Relaxed crystal structures

HgTe2 (Pnnm), relaxed in r2SCAN+rVV10:
{"group": "Pnnm", "cell": {"a": 5.879, "b": 7.603, "c": 4.387}, "sites": [["Hg", "2a", 0, 0, 0], ["Te", "4g", 0.1863, 0.3908, 0]]}

Te (Pnnm), relaxed in r2SCAN+rVV10:
{"group": "Pnnm", "cell": {"a": 5.271, "b": 10.071, "c": 4.179}, "sites": [["Te", "2a", 0, 0, 0], ["Te", "4g", 0.1479, 0.3865, 0]]}

PbTe2 (Pnnm), relaxed in r2SCAN+rVV10:
{"group": "Pnnm", "cell": {"a": 6.124, "b": 7.969, "c": 4.711}, "sites": [["Pb", "2a", 0, 0, 0], ["Te", "4g", 0.1666, 0.3838, 0]]}

SnTe2 (Pnnm), relaxed in r2SCAN+rVV10:
{"group": "Pnnm", "cell": {"a": 5.86, "b": 8.013, "c": 4.445}, "sites": [["Sn", "2a", 0, 0, 0], ["Te", "4g", 0.1607, 0.3692, 0]]}

TlTe2 (Pnnm), relaxed in r2SCAN+rVV10:
{"group": "Pnnm", "cell": {"a": 6.153, "b": 7.533, "c": 4.884}, "sites": [["Tl", "2a", 0, 0, 0], ["Te", "4g", 0.1794, 0.3968, 0]]}

Na2Bi (Immm), relaxed in r2SCAN+rVV10:
{"group": "Immm", "cell": {"a": 3.576, "b": 5.563, "c": 8.842}, "sites": [["Na", "4i", 0, 0, 0.3097], ["Bi", "2b", 0, 0.5, 0.5]]}

NaTe2 (Pnnm), relaxed in r2SCAN+rVV10:
{"group": "Pnnm", "cell": {"a": 6.719, "b": 7.946, "c": 3.616}, "sites": [["Na", "2a", 0, 0, 0], ["Te", "4g", 0.1395, 0.3788, 0]]}

TlTe2 (Pnnm), relaxed in r2SCAN+rVV10:
{"group": "Pnnm", "cell": {"a": 6.913, "b": 8.25, "c": 3.837}, "sites": [["Tl", "2a", 0, 0, 0], ["Te", "4g", 0.1293, 0.3797, 0]]}

PoTe2 (Pnnm), relaxed in r2SCAN+rVV10:
{"group": "Pnnm", "cell": {"a": 5.403, "b": 10.198, "c": 4.272}, "sites": [["Po", "2a", 0, 0, 0], ["Te", "4g", 0.1462, 0.3881, 0]]}

TlPo2 (Pnnm), relaxed in r2SCAN+rVV10:
{"group": "Pnnm", "cell": {"a": 6.918, "b": 8.463, "c": 3.939}, "sites": [["Tl", "2a", 0, 0, 0], ["Po", "4g", 0.1378, 0.3733, 0]]}

TlTe2 (Pnnm), relaxed in r2SCAN+rVV10:
{"group": "Pnnm", "cell": {"a": 6.842, "b": 9.141, "c": 3.158}, "sites": [["Tl", "2a", 0, 0, 0], ["Te", "4g", 0.0869, 0.3541, 0]]}

NaBi2 (Immm), relaxed in PBEsol:
{"group": "Immm", "cell": {"a": 3.337, "b": 5.295, "c": 10.245}, "sites": [["Na", "2a", 0, 0, 0], ["Bi", "4i", 0, 0, 0.3505]]}

Tl2Te (Fm-3m), relaxed in PBEsol:
{"group": "Fm-3m", "cell": {"a": 7.675}, "sites": [["Tl", "8c", 0.25, 0.25, 0.25], ["Te", "4a", 0, 0, 0]]}

In2Te (Immm), relaxed in PBEsol:
{"group": "Immm", "cell": {"a": 4.231, "b": 6.193, "c": 7.586}, "sites": [["In", "4i", 0, 0, 0.2972], ["Te", "2b", 0, 0.5, 0.5]]}

CaTe2 (Pnnm), relaxed in r2SCAN+rVV10:
{"group": "Pnnm", "cell": {"a": 6.052, "b": 7.657, "c": 4.716}, "sites": [["Ca", "2a", 0, 0, 0], ["Te", "4g", 0.1781, 0.3872, 0]]}

CdTe2 (Pnnm), relaxed in PBEsol:
{"group": "Pnnm", "cell": {"a": 5.804, "b": 7.214, "c": 4.447}, "sites": [["Cd", "2a", 0, 0, 0], ["Te", "4g", 0.1913, 0.3856, 0]]}
